Relaxed surfaces of Hf3GeN (Cmcm)

Miller indices refer to the conventional cell with roughly a = 3.4 Å, b = 11.0 Å, c = 8.6 Å. A slab's termination, or an adsorbate's site, needn't be the most stable one. Unless it was free, the lattice is the bulk crystal's, which may come from another functional.

A (130) slab (8 Ge, 24 Hf and 8 N atoms), relaxed in r2SCAN:
40
Lattice="7.548 0 0 0 8.5076 0 0 0 23.7247" pbc="T T F"
Ge 1.991 6.381 7.342
Hf 4.61 6.381 7.824
Hf 7.248 4.764 7.918
Hf 7.248 7.998 7.918
Ge 0.697 2.127 8.107
N 5.082 4.26 8.119
N 5.082 8.501 8.119
Hf 2.923 0.464 8.44
Hf 2.923 3.79 8.44
Hf 5.547 2.127 8.59
Ge 7.224 6.381 10.026
Hf 2.403 6.381 10.173
Hf 5.055 4.69 10.405
Hf 5.055 8.072 10.405
N 2.826 0.015 10.63
N 2.826 4.239 10.63
Hf 0.636 0.478 10.792
Hf 0.636 3.775 10.792
Hf 3.338 2.127 11.061
Ge 6.048 2.127 11.189
Ge 4.865 6.381 12.536
Hf 0.026 6.381 12.664
Hf 2.729 4.732 12.933
Hf 2.729 8.029 12.933
N 0.539 4.268 13.095
N 0.539 8.493 13.095
Hf 5.858 0.436 13.32
Hf 5.858 3.818 13.32
Hf 0.962 2.127 13.552
Ge 3.688 2.127 13.699
Hf 5.365 6.381 15.135
Hf 0.441 4.718 15.284
Hf 0.441 8.043 15.284
N 5.831 0.006 15.606
N 5.831 4.248 15.606
Ge 2.668 6.381 15.617
Hf 3.664 0.51 15.807
Hf 3.664 3.744 15.807
Hf 6.302 2.127 15.901
Ge 1.374 2.127 16.382

A (130) slab with H added as an adsorbate (8 Ge, 1 H, 24 Hf and 8 N atoms), relaxed in r2SCAN with the first 20 atoms held:
41
Lattice="7.548 0 0 0 8.5076 0 0 0 23.7247" pbc="T T F"
Ge 1.991 6.381 6.092
Hf 4.61 6.381 6.574
Hf 7.248 4.764 6.668
Hf 7.248 7.998 6.668
Ge 0.697 2.127 6.857
N 5.082 4.26 6.869
N 5.082 8.501 6.869
Hf 2.923 0.464 7.19
Hf 2.923 3.79 7.19
Hf 5.547 2.127 7.34
Ge 7.224 6.381 8.776
Hf 2.403 6.381 8.923
Hf 5.055 4.69 9.155
Hf 5.055 8.072 9.155
N 2.826 0.015 9.38
N 2.826 4.239 9.38
Hf 0.636 0.478 9.542
Hf 0.636 3.775 9.542
Hf 3.338 2.127 9.811
Ge 6.048 2.127 9.939
Ge 4.867 6.381 11.285
Hf 0.032 6.381 11.415
Hf 2.736 4.729 11.679
Hf 2.736 8.033 11.679
N 0.537 4.268 11.841
N 0.537 8.494 11.841
Hf 5.853 0.437 12.069
Hf 5.853 3.817 12.069
Hf 0.963 2.127 12.285
Ge 3.681 2.127 12.447
Hf 5.368 6.381 13.884
Hf 0.45 4.71 14.032
Hf 0.45 8.052 14.032
N 5.834 0.001 14.36
N 5.834 4.252 14.36
Ge 2.664 6.381 14.359
Hf 3.66 0.483 14.55
Hf 6.321 2.127 14.638
Hf 3.66 3.771 14.551
Ge 1.363 2.127 15.12
H 4.48 2.127 15.524

A (130) slab with H added as an adsorbate (8 Ge, 1 H, 24 Hf and 8 N atoms), relaxed in r2SCAN with the first 20 atoms held:
41
Lattice="7.548 0 0 0 8.5076 0 0 0 23.7247" pbc="T T F"
Ge 1.991 6.381 6.092
Hf 4.61 6.381 6.574
Hf 7.248 4.764 6.668
Hf 7.248 7.998 6.668
Ge 0.697 2.127 6.857
N 5.082 4.26 6.869
N 5.082 8.501 6.869
Hf 2.923 0.464 7.19
Hf 2.923 3.79 7.19
Hf 5.547 2.127 7.34
Ge 7.224 6.381 8.776
Hf 2.403 6.381 8.923
Hf 5.055 4.69 9.155
Hf 5.055 8.072 9.155
N 2.826 0.015 9.38
N 2.826 4.239 9.38
Hf 0.636 0.478 9.542
Hf 0.636 3.775 9.542
Hf 3.338 2.127 9.811
Ge 6.048 2.127 9.939
Ge 4.869 6.381 11.297
Hf 0.026 6.381 11.419
Hf 2.727 4.731 11.671
Hf 2.727 8.031 11.671
N 0.538 4.269 11.859
N 0.538 8.493 11.859
Hf 5.854 0.436 12.074
Hf 5.854 3.818 12.074
Hf 0.961 2.127 12.285
Ge 3.68 2.127 12.441
Hf 5.368 6.381 13.909
Hf 0.429 4.741 14.052
Hf 0.429 8.021 14.052
N 5.793 0.036 14.344
N 5.793 4.217 14.344
Ge 2.67 6.381 14.325
Hf 3.651 0.508 14.545
Hf 3.651 3.746 14.545
Hf 6.287 2.127 14.651
H 7.174 6.381 14.948
Ge 1.356 2.127 15.095

A (130) slab with O added as an adsorbate (8 Ge, 24 Hf, 8 N and 1 O atoms), relaxed in r2SCAN with the first 20 atoms held:
41
Lattice="7.548 0 0 0 8.5076 0 0 0 23.7247" pbc="T T F"
Ge 1.991 6.381 6.092
Hf 4.61 6.381 6.574
Hf 7.248 4.764 6.668
Hf 7.248 7.998 6.668
Ge 0.697 2.127 6.857
N 5.082 4.26 6.869
N 5.082 8.501 6.869
Hf 2.923 0.464 7.19
Hf 2.923 3.79 7.19
Hf 5.547 2.127 7.34
Ge 7.224 6.381 8.776
Hf 2.403 6.381 8.923
Hf 5.055 4.69 9.155
Hf 5.055 8.072 9.155
N 2.826 0.015 9.38
N 2.826 4.239 9.38
Hf 0.636 0.478 9.542
Hf 0.636 3.775 9.542
Hf 3.338 2.127 9.811
Ge 6.048 2.127 9.939
Ge 4.879 6.381 11.298
Hf 0.032 6.381 11.412
Hf 2.733 4.744 11.664
Hf 2.733 8.017 11.664
N 0.536 4.27 11.84
N 0.536 8.492 11.84
Hf 5.852 0.461 12.087
Hf 5.852 3.793 12.087
Hf 0.952 2.127 12.279
Ge 3.659 2.127 12.448
Hf 5.381 6.381 13.891
Hf 0.481 4.712 14.032
Hf 0.481 8.05 14.032
N 5.885 4.268 14.322
N 5.885 8.493 14.322
Ge 2.686 6.381 14.381
Hf 3.684 0.538 14.601
Hf 3.684 3.716 14.601
Hf 6.328 2.127 14.694
Ge 1.345 2.127 15.104
O 4.525 2.127 15.664

A (130) slab with O added as an adsorbate (8 Ge, 24 Hf, 8 N and 1 O atoms), relaxed in r2SCAN with the first 20 atoms held:
41
Lattice="7.548 0 0 0 8.5076 0 0 0 23.7247" pbc="T T F"
Ge 1.991 6.381 6.092
Hf 4.61 6.381 6.574
Hf 7.248 4.764 6.668
Hf 7.248 7.998 6.668
Ge 0.697 2.127 6.857
N 5.082 4.26 6.869
N 5.082 8.501 6.869
Hf 2.923 0.464 7.19
Hf 2.923 3.79 7.19
Hf 5.547 2.127 7.34
Ge 7.224 6.381 8.776
Hf 2.403 6.381 8.923
Hf 5.055 4.69 9.155
Hf 5.055 8.072 9.155
N 2.826 0.015 9.38
N 2.826 4.239 9.38
Hf 0.636 0.478 9.542
Hf 0.636 3.775 9.542
Hf 3.338 2.127 9.811
Ge 6.048 2.127 9.939
Ge 4.862 6.381 11.299
Hf 0.026 6.381 11.421
Hf 2.715 4.727 11.674
Hf 2.715 8.034 11.674
N 0.534 4.259 11.873
N 0.534 8.503 11.873
Hf 5.857 0.43 12.077
Hf 5.857 3.824 12.077
Hf 0.956 2.127 12.303
Ge 3.676 2.127 12.439
Hf 5.389 6.381 13.947
Hf 0.403 4.769 14.126
Hf 0.403 7.993 14.125
N 5.739 0.09 14.317
N 5.739 4.164 14.317
Ge 2.705 6.381 14.266
Hf 3.631 0.505 14.548
Hf 3.631 3.749 14.548
Hf 6.266 2.127 14.657
Ge 1.342 2.127 15.114
O 7.126 6.381 15.109

A (130) slab with F added as an adsorbate (1 F, 8 Ge, 24 Hf and 8 N atoms), relaxed in r2SCAN with the first 20 atoms held:
41
Lattice="7.548 0 0 0 8.5076 0 0 0 23.7247" pbc="T T F"
Ge 1.991 6.381 6.092
Hf 4.61 6.381 6.574
Hf 7.248 4.764 6.668
Hf 7.248 7.998 6.668
Ge 0.697 2.127 6.857
N 5.082 4.26 6.869
N 5.082 8.501 6.869
Hf 2.923 0.464 7.19
Hf 2.923 3.79 7.19
Hf 5.547 2.127 7.34
Ge 7.224 6.381 8.776
Hf 2.403 6.381 8.923
Hf 5.055 4.69 9.155
Hf 5.055 8.072 9.155
N 2.826 0.015 9.38
N 2.826 4.239 9.38
Hf 0.636 0.478 9.542
Hf 0.636 3.775 9.542
Hf 3.338 2.127 9.811
Ge 6.048 2.127 9.939
Ge 4.87 6.381 11.29
Hf 0.028 6.381 11.412
Hf 2.736 4.735 11.676
Hf 2.736 8.027 11.676
N 0.536 4.271 11.831
N 0.536 8.491 11.831
Hf 5.849 0.449 12.077
Hf 5.849 3.805 12.077
Hf 0.95 2.127 12.273
Ge 3.668 2.127 12.455
Hf 5.378 6.381 13.892
Hf 0.469 4.711 14.025
Hf 0.469 8.051 14.025
N 5.856 4.256 14.359
Ge 2.681 6.381 14.366
N 5.856 8.505 14.359
Hf 3.657 0.474 14.546
Hf 3.658 3.779 14.547
Hf 6.367 2.127 14.638
Ge 1.37 2.127 15.11
F 4.564 2.127 15.841

A (130) slab with F added as an adsorbate (1 F, 8 Ge, 24 Hf and 8 N atoms), relaxed in r2SCAN with the first 20 atoms held:
41
Lattice="7.548 0 0 0 8.5076 0 0 0 23.7247" pbc="T T F"
Ge 1.991 6.381 6.092
Hf 4.61 6.381 6.574
Hf 7.248 4.764 6.668
Hf 7.248 7.998 6.668
Ge 0.697 2.127 6.857
N 5.082 4.26 6.869
N 5.082 8.501 6.869
Hf 2.923 0.464 7.19
Hf 2.923 3.79 7.19
Hf 5.547 2.127 7.34
Ge 7.224 6.381 8.776
Hf 2.403 6.381 8.923
Hf 5.055 4.69 9.155
Hf 5.055 8.072 9.155
N 2.826 0.015 9.38
N 2.826 4.239 9.38
Hf 0.636 0.478 9.542
Hf 0.636 3.775 9.542
Hf 3.338 2.127 9.811
Ge 6.048 2.127 9.939
Ge 4.871 6.381 11.294
Hf 0.029 6.381 11.432
Hf 2.728 4.729 11.67
Hf 2.729 8.032 11.67
N 0.541 4.265 11.865
N 0.541 8.497 11.864
Hf 5.856 0.435 12.07
Hf 5.856 3.819 12.07
Hf 0.965 2.127 12.288
Ge 3.682 2.127 12.439
Hf 5.361 6.381 13.914
Hf 0.43 4.737 14.065
Hf 0.43 8.024 14.065
N 5.78 0.05 14.332
N 5.779 4.203 14.332
Ge 2.68 6.381 14.283
Hf 3.647 0.506 14.54
Hf 3.647 3.748 14.54
Hf 6.284 2.127 14.644
Ge 1.352 2.127 15.101
F 7.109 6.38 15.305
